Relaxed surfaces of Tm2Ni2In (Cmmm)

Miller indices refer to the conventional cell with roughly a = 3.8 Å, b = 14.1 Å, c = 3.6 Å. A slab's termination, or an adsorbate's site, needn't be the most stable one. Unless it was free, the lattice is the bulk crystal's, which may come from another functional.

A (010) slab (2 In, 4 Ni and 4 Tm atoms), relaxed in r2SCAN with the first 4 atoms held:
10
Lattice="3.5736 0 0 0 3.8499 0 0 0 27.3904" pbc="T T F"
Tm 0 1.925 10.757
In 1.787 0 12.716
Tm 0 1.925 14.675
Ni 1.787 0 15.511
Tm 0 0 7.703
Ni 1.787 1.925 8.498
Ni 1.787 0 9.898
Ni 1.787 1.925 16.911
Tm 0 0 17.787
In 1.787 1.925 19.666

A (010) slab with CO added as an adsorbate (1 C, 4 In, 8 Ni, 1 O and 8 Tm atoms), relaxed in r2SCAN with the first 12 atoms held:
22
Lattice="3.5736 3.8499 0 -3.5736 3.8499 0 0 0 27.3904" pbc="T T F"
In -1.787 1.925 6.475
In 1.787 1.925 6.475
Tm 0 0 8.354
Tm 0 3.85 8.354
Ni -1.787 1.925 9.229
Ni 1.787 1.925 9.229
Ni -1.787 3.85 10.63
Ni 1.787 3.85 10.63
Tm 0 1.925 11.466
Tm 0 5.775 11.466
In -1.787 3.85 13.425
In 1.787 3.85 13.425
Tm 0.011 1.914 15.376
Tm -0.022 5.781 15.39
Ni 1.771 3.815 16.221
Ni -1.765 3.901 16.152
Ni -1.748 1.998 17.442
Ni 1.724 1.872 17.608
Tm 0.044 3.828 18.618
Tm -0.069 7.614 18.658
C 1.66 5.755 19.22
O 1.781 4.594 19.9

A (010) slab with CO added as an adsorbate (1 C, 4 In, 8 Ni, 1 O and 8 Tm atoms), relaxed in r2SCAN with the first 12 atoms held:
22
Lattice="3.5736 3.8499 0 -3.5736 3.8499 0 0 0 27.3904" pbc="T T F"
In -1.787 1.925 6.475
In 1.787 1.925 6.475
Tm 0 0 8.354
Tm 0 3.85 8.354
Ni -1.787 1.925 9.229
Ni 1.787 1.925 9.229
Ni -1.787 3.85 10.63
Ni 1.787 3.85 10.63
Tm 0 1.925 11.466
Tm 0 5.775 11.466
In -1.787 3.85 13.425
In 1.787 3.85 13.425
Tm -0.019 1.925 15.362
Tm 0.011 5.775 15.364
Ni -1.792 3.806 16.238
Ni 1.782 3.894 16.238
Ni 1.779 1.925 17.575
Ni 1.777 5.775 17.826
Tm -0.009 3.848 18.353
Tm 3.564 3.851 18.353
C 1.766 5.775 19.556
O 1.745 5.775 20.749
